Relaxed structures from a DFT study of the aqueous oxidation of the Si-Si bond of SiH2(OH)-SiH2F (a cluster model of silicon) by peracetic acid; 3 further explicit waters, multistep oxidation

They can include metastable forms and fragments. Learned potentials proposed many of the starting structures.

The reactants' complex (2 C, 1 F, 15 H, 7 O and 2 Si atoms, singlet), relaxed in B3LYP-D4 in a continuum of water:
27
pbc="F F F"
O 0.151 -1.681 -1.294
Si -0.916 -2.027 -0.069
Si -0.094 -1.442 2.067
F -0.019 -2.866 2.911
O 0.26 2.566 -1.235
O -0.972 2.57 -0.509
C -1.017 1.658 0.481
C -2.311 1.731 1.226
O -0.108 0.878 0.703
O 2.637 0.912 0.075
O 2.747 -1.654 -0.81
O -0.063 0.548 -2.839
H 1.136 -1.741 -1.109
H -2.164 -1.286 -0.376
H -1.233 -3.483 -0.067
H 1.297 -0.943 2.098
H -1.002 -0.608 2.884
H 0.128 1.794 -1.888
H -2.088 1.827 2.299
H -2.846 0.78 1.075
H -2.934 2.566 0.886
H 1.669 1.031 0.178
H 3.009 -2.218 -0.067
H 2.798 -0.725 -0.465
H 2.894 1.551 -0.607
H -0.024 -0.279 -2.293
H -0.937 0.539 -3.258

The products' complex (2 C, 1 F, 15 H, 7 O and 2 Si atoms, singlet), relaxed in B3LYP-D4 in a continuum of water:
27
pbc="F F F"
O -2.175 0.193 -0.949
Si -2.204 -0.612 0.484
Si 0.39 -2.467 0.406
F -0.281 -3.949 0.363
O -0.795 -1.414 0.748
O 1.812 0.229 0.358
C 1.363 0.955 1.363
C 1.769 0.452 2.717
O 0.646 1.945 1.212
O -0.854 2.513 -0.964
O 1.192 0.965 -2.05
O -0.657 -0.805 -3.092
H -0.307 2.424 -0.143
H -2.376 0.333 1.606
H -3.297 -1.599 0.395
H 0.956 -2.256 -0.935
H 1.371 -2.506 1.5
H 0.645 0.253 -2.463
H 2.742 -0.055 2.681
H 1.013 -0.281 3.044
H 1.782 1.278 3.439
H -1.742 1.093 -0.975
H -1.303 3.369 -0.91
H 1.52 0.565 -0.565
H 0.553 1.695 -1.925
H -1.292 -0.568 -2.38
H -0.473 -1.748 -2.961

An intermediate (2 C, 1 F, 15 H, 7 O and 2 Si atoms, singlet), relaxed in B3LYP-D4 in a continuum of water:
27
pbc="F F F"
O -1.754 1.312 0.788
Si -2.761 -0.041 0.865
Si -1.71 -2.101 0.429
F -3.215 -2.928 0.704
O -0.01 -1.267 -0.062
O 0.484 -0.478 1.035
C 1.825 -0.406 1.098
C 2.258 0.438 2.258
O 2.565 -0.949 0.298
O -1.087 2.296 -1.665
O 0.217 0.156 -2.169
O 2.77 0.545 -2.134
H -0.846 1.153 1.102
H -3.421 -0.066 2.202
H -3.827 0.247 -0.131
H -1.57 -2.611 -0.962
H -1.002 -2.793 1.535
H 0.094 -0.417 -1.319
H 1.414 0.729 2.897
H 2.748 1.34 1.858
H 3.002 -0.124 2.841
H -1.436 2.043 -0.774
H -1.867 2.411 -2.23
H 1.216 0.355 -2.233
H -0.295 1.037 -2.022
H 3.251 0.121 -2.862
H 2.958 -0.002 -1.345

An intermediate (2 C, 1 F, 15 H, 7 O and 2 Si atoms, singlet), relaxed in B3LYP-D4 in a continuum of water:
27
pbc="F F F"
O -1.09 -0.366 2.497
Si 0.337 0.158 1.496
Si 0.91 -2.125 1.391
F 2.246 -2.56 0.527
O 1.787 0.425 0.352
O 1.932 1.833 0.017
C 1.58 2.121 -1.238
C 1.788 3.575 -1.548
O 1.153 1.299 -2.035
O 0.055 -1.201 -1.811
O -2.961 -1.513 1.11
O -2.405 -1.068 -1.253
H -0.909 -0.654 3.405
H -0.585 0.824 0.54
H 0.921 1.029 2.554
H 1.177 -2.648 2.763
H -0.191 -2.948 0.827
H -2.717 -0.169 -1.458
H 2.539 3.652 -2.35
H 2.124 4.141 -0.671
H 0.842 3.989 -1.927
H 0.508 -0.323 -1.786
H 0.157 -1.518 -2.722
H -2.944 -2.469 1.276
H -2.254 -1.11 1.715
H -1.382 -1.103 -1.463
H -2.619 -1.269 -0.208

A reactant or product on its own (1 F, 5 H, 2 O and 2 Si atoms, singlet), relaxed in B3LYP-D4 in a continuum of water:
10
pbc="F F F"
O -1.386 1.699 0.624
Si -0.966 0.168 1.061
O -0.147 -0.594 -0.143
Si 1.118 -0.825 -1.13
F 0.955 0.18 -2.395
H -0.706 2.391 0.601
H -2.234 -0.551 1.267
H -0.102 0.187 2.261
H 2.387 -0.464 -0.473
H 1.082 -2.192 -1.674
